Relaxed structures: amorphous Si50Al25Y25 oxide

A learned potential made each cell by melting and quenching, and DFT then relaxed it at 0 K.

A cell of the glass, with its volume free (Al9O63Si18Y9), relaxed in r2SCAN+rVV10:
99
Lattice="10.9609 0 0 0 10.9609 0 0 0 10.9609" pbc="T T T"
Y 9.935 4.696 0.017
O 1.695 0.701 0.124
O 4.135 3.818 0.222
O 3.043 6.361 0.34
O 2.908 9.534 0.332
O 8.354 3.492 0.376
O 9.285 6.919 0.378
Si 8.66 0.013 0.458
O 8.921 9.397 0.689
Al 3.402 0.178 0.892
Si 4.647 2.412 0.851
O 6.321 7.846 1.253
Al 3.556 5.032 1.362
Si 6.367 6.191 1.474
O 5.981 2.614 1.62
O 8.161 0.9 1.707
Al 7.726 2.619 1.682
O 4.842 10.343 1.705
O 3.416 1.783 1.812
Y 3.953 8.199 1.752
O 4.863 5.897 2.128
O 10.642 4.927 2.255
O 7.612 5.809 2.386
Y 8.618 8.021 2.427
O 2.338 4.267 2.553
O 1.805 6.715 2.699
Si 1.047 5.282 2.976
O 10.663 8.251 3.037
O 2.357 9.181 3.126
O 7.274 9.786 3.083
Si 5.715 10.145 3.087
Al 2.579 2.542 3.231
O 8.189 2.874 3.357
Si 1.197 8.119 3.426
O 5.564 0.637 3.839
O 1.13 1.883 3.849
O 4.852 8.945 3.77
Y 8.91 4.734 3.97
Y 8.095 0.732 4.072
O 10.109 0.13 4.201
O 3.809 2.591 4.412
O 8.485 7.062 4.459
O 0.612 5.332 4.579
Si 0.426 0.787 4.847
Si 4.884 1.55 5.04
O 1.505 7.767 5.067
O 6.783 5.227 5.17
Y 3.339 9.469 5.229
O 1.606 10.745 5.426
Si 7.361 6.707 5.516
O 6.064 2.442 5.662
Si 1.014 6.373 5.796
O 7.235 10.82 5.831
O 6.083 7.661 5.861
O 4.076 0.509 6.008
O 9.125 4.123 6.083
O 0.072 1.48 6.326
Al 6.131 4.036 6.27
O 2.31 5.781 6.533
O 10.787 6.687 6.819
O 8.1 6.722 6.962
O 4.656 4.632 7.074
Y 2.188 1.125 7.214
O 4.386 8.817 7.301
O 2.461 3.194 7.387
Si 3.063 4.643 7.405
Si 5.918 8.122 7.398
Si 7.392 10.778 7.399
Si 8.744 3.941 7.623
Al 10.078 1.24 7.813
O 7.086 4.099 7.802
Si 9.47 6.643 7.773
O 7.024 9.192 7.921
O 8.925 10.944 7.86
O 6.263 0.713 8.192
O 9.276 2.651 8.36
O 9.406 5.187 8.551
O 5.878 7.043 8.6
O 2.701 10.336 8.688
Si 3.783 9.12 8.822
O 0.564 1.098 8.88
O 9.374 7.78 8.893
O 3.084 5.264 8.96
Y 5.561 4.966 9.231
O 2.897 7.818 9.162
O 5.061 9.523 9.729
Al 5.819 0.19 9.765
Si 2.338 6.458 9.838
O 0.737 6.388 9.978
Y 7.424 8.301 10.205
O 0.323 9.159 10.188
Al 1.655 10.11 10.182
Al 10.466 7.717 10.316
Si 0.388 1.567 10.478
O 7.345 10.743 10.451
O 4.607 1.173 10.694
O 0.484 3.109 10.793
O 9.966 0.797 10.859
O 6.487 5.712 10.902

A cell of the glass, with its volume free (Al9O63Si18Y9), relaxed in r2SCAN+rVV10:
99
Lattice="11.0911 0 0 0 11.0911 0 0 0 11.0911" pbc="T T T"
O 2.575 1.145 0.305
O 5.582 7.973 0.512
O 0.825 9.835 0.677
O 0.277 4.698 0.764
Si 4.761 9.44 0.84
O 4.7 2.195 0.905
Si 10.328 9.6 0.91
Al 5.925 3.437 0.963
O 3.218 9.249 1.046
O 9.557 11.056 0.976
O 7.425 2.734 1.373
O 2.533 3.455 1.374
Y 9.103 4.212 1.446
Si 3.243 1.966 1.523
O 5.213 4.768 1.78
Si 1.399 4.509 1.933
Si 6.189 8.021 2.115
O 7.757 8.011 2.142
Y 1.69 8.161 2.132
O 5.63 9.621 2.222
O 10.404 8.74 2.297
O 1.879 5.968 2.397
Y 8.01 1.023 2.502
O 9.693 2.409 2.66
O 3.243 1.221 2.922
O 9.402 5.48 3.087
O 5.347 7.031 3.051
O 0.817 3.79 3.291
Si 5.194 5.377 3.26
Al 8.929 8.559 3.288
O 0.697 1.153 3.412
Si 10.922 2.497 3.691
O 6.505 1.589 3.852
O 2.042 10.138 3.921
O 8.49 10.197 3.852
Si 2.131 0.686 3.988
O 6.599 4.875 3.951
O 3.959 4.976 4.198
O 2.269 7.753 4.306
Si 9.438 6.022 4.577
O 9.005 7.556 4.665
Y 2.016 5.631 4.873
O 10.419 2.637 5.176
Si 2.412 9.109 5.164
O 10.901 5.797 5.252
O 2.525 1.176 5.426
Si 6.641 1.624 5.432
Si 6.89 4.715 5.531
Si 8.237 10.337 5.491
O 8.516 5.061 5.654
O 8.022 0.836 5.842
O 3.827 9.424 5.827
O 6.874 9.574 5.885
O 6.605 3.161 6.021
O 5.368 0.845 6.149
O 9.633 9.833 6.144
O 1.24 9.09 6.346
O 5.967 5.714 6.355
Al 5.314 10.149 6.385
O 1.691 3.94 6.454
Y 10.527 4.104 6.585
Y 3.648 2.272 6.773
Si 11.018 9.913 6.951
O 0.421 0.302 7.147
O 2.082 6.381 7.161
Al 2.34 4.8 7.849
Al 5.068 5.793 7.819
O 4.073 4.308 7.915
O 10.368 2.565 8.242
O 5.187 9.91 8.154
Al 0.667 1.457 8.365
O 2.215 2.203 8.416
O 10.773 9.111 8.381
O 4.321 7.261 8.464
Y 2.179 7.98 8.578
O 8.116 8.479 8.699
O 8.09 3.821 8.824
O 4.519 1.278 8.889
O 6.431 5.922 8.966
Si 4.389 10.825 9.24
Si 9.601 3.496 9.348
O 10.434 4.891 9.297
Si 9.342 9.312 9.258
Y 6.166 8.13 9.356
O 2.836 10.233 9.429
O 9.006 10.901 9.372
O 2.06 4.624 9.577
Si 7.08 4.704 9.802
O 0.405 0.674 9.951
Y 3.616 3.028 9.97
O 5.804 3.793 10.294
Al 0.703 5.488 10.289
O 1.249 7.133 10.311
Al 9.815 0.846 10.506
O 5.177 10.336 10.636
O 9.581 2.591 10.697
Al 1.749 10.886 10.718
O 9.7 8.768 10.775
O 7.902 5.21 11.067

A cell of the glass, with its volume free (Al9O63Si18Y9), relaxed in r2SCAN+rVV10:
99
Lattice="10.9018 0 0 0 10.9018 0 0 0 10.9018" pbc="T T T"
O 0.66 2.81 0.004
Al 5.067 4.061 0.003
O 4.842 5.893 0.249
O 5.164 8.521 0.237
O 7.41 9.831 0.187
O 0.715 5.441 0.267
O 10.381 0.466 0.434
Al 2.789 5.595 0.54
O 9.17 3.192 0.557
Si 4.207 1.245 0.664
O 7.401 7.143 0.858
Al 10.637 9.703 0.867
O 4.987 2.603 0.963
Al 10.685 4.108 1.125
O 6.667 4.674 1.125
Si 6.113 6.221 1.243
Si 7.711 8.684 1.314
Y 1.462 1.118 1.661
O 9.283 8.882 1.684
Al 7.978 3.743 1.753
O 3.682 0.483 2.007
O 2.795 4.802 2.077
O 0.645 10.095 2.313
O 9.309 4.847 2.417
O 0.577 3.277 2.502
O 6.841 8.915 2.633
O 5.524 6.492 2.716
O 7.365 2.651 2.92
Si 2.026 3.931 3.166
O 2.592 2.423 3.523
O 6.393 0.286 3.575
O 9.145 0.883 3.598
Y 9.935 9.715 3.839
Si 7.618 1.377 3.851
Si 9.061 5.247 4.019
Y 4.276 0.973 4.066
O 7.449 5.445 4.146
Si 6.453 9.437 4.111
Si 6.088 6.329 4.218
O 1.553 4.791 4.406
O 9.657 6.738 4.43
O 4.747 9.639 4.507
Y 10.844 2.176 4.577
O 0.524 0.096 4.846
O 6.313 7.792 4.88
O 9.604 4.082 4.985
O 3.003 7.524 5.036
O 7.821 9.667 5.011
O 5.005 5.505 5.09
O 7.338 1.775 5.415
Si 3.805 8.75 5.619
O 10.879 8.536 5.742
Si 10.064 7.144 5.982
O 3.533 1.348 6.095
Y 2.138 5.917 6.103
O 2.676 9.801 6.24
Al 0.94 9.989 6.194
O 3.401 3.943 6.308
O 9.72 1.811 6.409
O 1.154 2.804 6.35
Si 4.725 4.882 6.557
O 0.018 5.939 6.62
O 5.897 0.07 6.741
Si 7.198 0.99 6.83
Si 2.68 2.537 6.767
O 5.943 3.934 6.875
O 4.719 8.57 6.946
O 8.781 7.313 6.966
Y 6.97 8.811 7.067
Y 10.213 3.803 7.266
O 8.395 10.847 7.433
Si 9.85 0.75 7.619
O 4.086 5.947 7.565
O 0.198 10.654 7.626
O 8.168 4.526 7.967
Y 4.018 10.704 7.957
O 7.165 2.051 8.055
Si 6.826 3.618 8.182
O 2.774 2.181 8.351
Al 8.322 6.268 8.391
O 6.811 7.063 8.593
O 9.879 1.836 8.846
O 0.932 4.326 8.8
O 1.237 6.96 8.875
O 5.835 9.569 8.902
O 2.905 9.058 9.06
Y 4.695 7.433 9.215
O 9.736 5.97 9.37
O 6.033 3.926 9.496
Si 0.405 5.707 9.537
Al 2.115 3 9.806
Si 1.829 8.164 9.876
O 3.259 4.227 10.378
O 0.581 8.88 10.54
Si 5.877 9.783 10.504
O 5.093 0.315 10.571
Al 10.05 1.931 10.552
O 2.783 1.529 10.81
O 2.729 7.227 10.853

A cell of the glass, with its volume free (Al9O63Si18Y9), relaxed in r2SCAN+rVV10:
99
Lattice="10.8421 0 0 0 10.8421 0 0 0 10.8421" pbc="T T T"
O 5.266 9.279 0.037
Al 7.677 1.845 0.068
O 6.778 0.378 0.305
Al 4.515 2.553 0.283
O 0.62 6.048 0.262
O 8.854 9.38 0.589
Si 10.436 9.865 0.612
O 2.91 7.316 0.777
O 0.272 2.85 0.89
O 7.027 4.885 0.992
Si 1.827 3.124 1.153
O 9.074 6.558 1.196
Si 1.396 7.189 1.206
O 0.491 8.61 1.178
O 6.462 7.394 1.387
O 8.359 2.265 1.623
Si 7.54 6.222 1.684
O 10.581 0.161 1.802
O 4.935 3.203 1.811
Y 6.855 9.493 1.844
Al 10.044 1.901 1.881
O 2.441 1.927 2.067
O 2.144 4.421 2.066
Y 6.868 3.702 2.806
O 1.023 6.754 2.765
O 5.335 10.056 3.185
Al 1.143 5.083 3.328
O 7.572 5.896 3.279
Y 1.501 0.547 3.425
O 8.231 8.591 3.367
O 1.901 9.287 3.494
O 10.495 2.027 3.617
Y 3.788 3.156 3.671
O 10.353 4.585 3.656
Y 10.416 8.363 3.708
O 5.971 1.799 3.852
O 5.037 4.948 4.117
Si 5.141 0.388 4.221
O 3.685 7.322 4.243
O 3.588 0.916 4.318
Al 7.641 7.293 4.41
Si 9.914 3.299 4.512
O 8.305 3.132 4.673
O 2.048 4.292 4.658
Si 2.639 8.462 4.652
Si 4.761 6.29 4.964
O 10.378 10.149 5.039
O 9.305 6.87 5.093
O 6.081 7.187 5.22
O 1.319 7.728 5.337
O 5.881 0.02 5.679
O 1.41 0.945 5.67
O 3.269 9.523 5.788
Y 6.864 1.986 5.884
O 4.796 2.823 5.975
O 10.584 3.317 6.035
Al 1.329 4.134 6.227
Si 0.087 0.058 6.331
O 4.063 5.98 6.442
O 7.933 8.432 6.445
Si 2.509 10.788 6.518
Si 9.056 7.331 6.635
O 0.829 5.634 6.871
Si 1.017 7.211 6.872
Si 3.876 2.504 7.223
O 10.444 7.893 7.24
O 9.937 0.897 7.32
Y 6.145 9.255 7.295
O 1.209 10.123 7.288
O 3.451 0.936 7.352
O 2.519 3.415 7.373
O 8.45 6.032 7.483
O 2.31 7.584 7.746
O 7.324 3.017 7.794
Si 3.674 6.686 7.859
Y 9.705 3.366 8.257
O 4.822 7.696 8.376
O 4.669 3.042 8.549
O 8.273 9.878 8.69
O 5.694 10.798 8.679
Si 6.207 3.491 8.846
Al 9.473 0.261 8.94
O 0.635 3.921 9.024
O 6.373 5.107 8.96
O 3.388 5.581 9.035
Si 7.753 5.974 8.96
Al 2.32 4.173 9.131
O 7.28 7.395 9.561
O 8.924 1.776 9.681
O 9.89 7.555 9.723
O 8.978 5.161 9.792
Al 8.539 8.629 9.832
O 10.721 10.466 10
O 6.285 2.825 10.33
Si 5.421 10.768 10.254
O 2.847 3.303 10.649
O 4.247 0.924 10.7
Si 9.921 6.275 10.675
Y 4.84 7.223 10.666
